Relaxed crystal structures

Zn3V4(PO4)6 (P-1), relaxed in r2SCAN+U:
{"group": "P-1", "cell": {"a": 6.365, "b": 7.857, "c": 9.372, "alpha": 105.66, "beta": 108.57, "gamma": 101.09}, "sites": [["Zn", "1a", 0, 0, 0], ["Zn", "2i", 0.2832, 0.8128, 0.2933], ["V", "2i", 0.0441, 0.7142, 0.5221], ["V", "2i", 0.3894, 0.4617, 0.1142], ["P", "2i", 0.087, 0.5919, 0.8341], ["P", "2i", 0.2274, 0.1437, 0.768], ["P", "2i", 0.3965, 0.2307, 0.3677], ["O", "2i", 0.0164, 0.1797, 0.6569], ["O", "2i", 0.0633, 0.542, 0.6555], ["O", "2i", 0.1039, 0.7889, 0.9132], ["O", "2i", 0.1237, 0.5405, 0.1624], ["O", "2i", 0.2146, 0.9426, 0.7076], ["O", "2i", 0.2284, 0.201, 0.9405], ["O", "2i", 0.2456, 0.2796, 0.4602], ["O", "2i", 0.2755, 0.0343, 0.2378], ["O", "2i", 0.3077, 0.5429, 0.92], ["O", "2i", 0.3685, 0.7614, 0.5058], ["O", "2i", 0.4488, 0.364, 0.283], ["O", "2i", 0.4557, 0.2645, 0.7703]]}

Lu2V2O7 (Fd-3m), relaxed in PBE0:
{"group": "Fd-3m", "origin": 2, "cell": {"a": 9.891}, "sites": [["Lu", "16d", 0.5, 0.5, 0.5], ["V", "16c", 0, 0, 0], ["O", "48f", 0.3307, 0.125, 0.125], ["O", "8b", 0.375, 0.375, 0.375]]}

Y2VMoO7 (Imma), relaxed in r2SCAN+U:
{"group": "Imma", "cell": {"a": 7.218, "b": 7.112, "c": 10.197}, "sites": [["V", "4a", 0, 0, 0], ["Mo", "4c", 0.25, 0.25, 0.25], ["Y", "4b", 0, 0, 0.5], ["Y", "4d", 0.25, 0.25, 0.75], ["O", "4e", 0, 0.25, 0.9265], ["O", "4e", 0, 0.25, 0.348], ["O", "4e", 0, 0.25, 0.6293], ["O", "16j", 0.2035, 0.038, 0.1235]]}

Sr4V3TcO12 (Im-3m), relaxed in r2SCAN+U:
{"group": "Im-3m", "cell": {"a": 7.747}, "sites": [["Sr", "8c", 0.25, 0.25, 0.25], ["Tc", "2a", 0, 0, 0], ["V", "6b", 0, 0.5, 0.5], ["O", "12e", 0.2555, 0, 0], ["O", "12d", 0.25, 0, 0.5]]}

Lu4V3TcO14 (R-3m), relaxed in r2SCAN+U:
{"group": "R-3m", "cell": {"a": 7.041, "c": 17.267}, "sites": [["Lu", "3a", 0, 0, 0], ["Lu", "9d", 0.5, 0, 0.5], ["V", "9e", 0.5, 0, 0], ["Tc", "3b", 0, 0, 0.5], ["O", "6c", 0, 0, 0.1242], ["O", "18h", 0.1374, 0.8626, 0.6921], ["O", "18h", 0.1434, 0.8566, 0.4444]]}

Lu4V3ReO14 (R-3m), relaxed in r2SCAN+U:
{"group": "R-3m", "cell": {"a": 7.047, "c": 17.295}, "sites": [["Lu", "3a", 0, 0, 0], ["Lu", "9d", 0.5, 0, 0.5], ["V", "9e", 0.5, 0, 0], ["Re", "3b", 0, 0, 0.5], ["O", "6c", 0, 0, 0.1247], ["O", "18h", 0.1377, 0.8623, 0.6935], ["O", "18h", 0.1416, 0.8584, 0.4447]]}

In4V3ReO14 (R-3m), relaxed in r2SCAN+U:
{"group": "R-3m", "cell": {"a": 6.968, "c": 17.412}, "sites": [["In", "3a", 0, 0, 0], ["In", "9d", 0.5, 0, 0.5], ["V", "9e", 0.5, 0, 0], ["Re", "3b", 0, 0, 0.5], ["O", "6c", 0, 0, 0.1201], ["O", "18h", 0.1354, 0.8646, 0.6876], ["O", "18h", 0.1471, 0.8529, 0.4465]]}

Lu4V3ReO14 (R-3m), relaxed in PBE0:
{"group": "R-3m", "cell": {"a": 7.048, "c": 17.239}, "sites": [["Lu", "3a", 0, 0, 0], ["Lu", "9d", 0.5, 0, 0.5], ["V", "9e", 0.5, 0, 0], ["Re", "3b", 0, 0, 0.5], ["O", "6c", 0, 0, 0.1241], ["O", "18h", 0.1362, 0.8638, 0.6911], ["O", "18h", 0.1436, 0.8564, 0.4442]]}
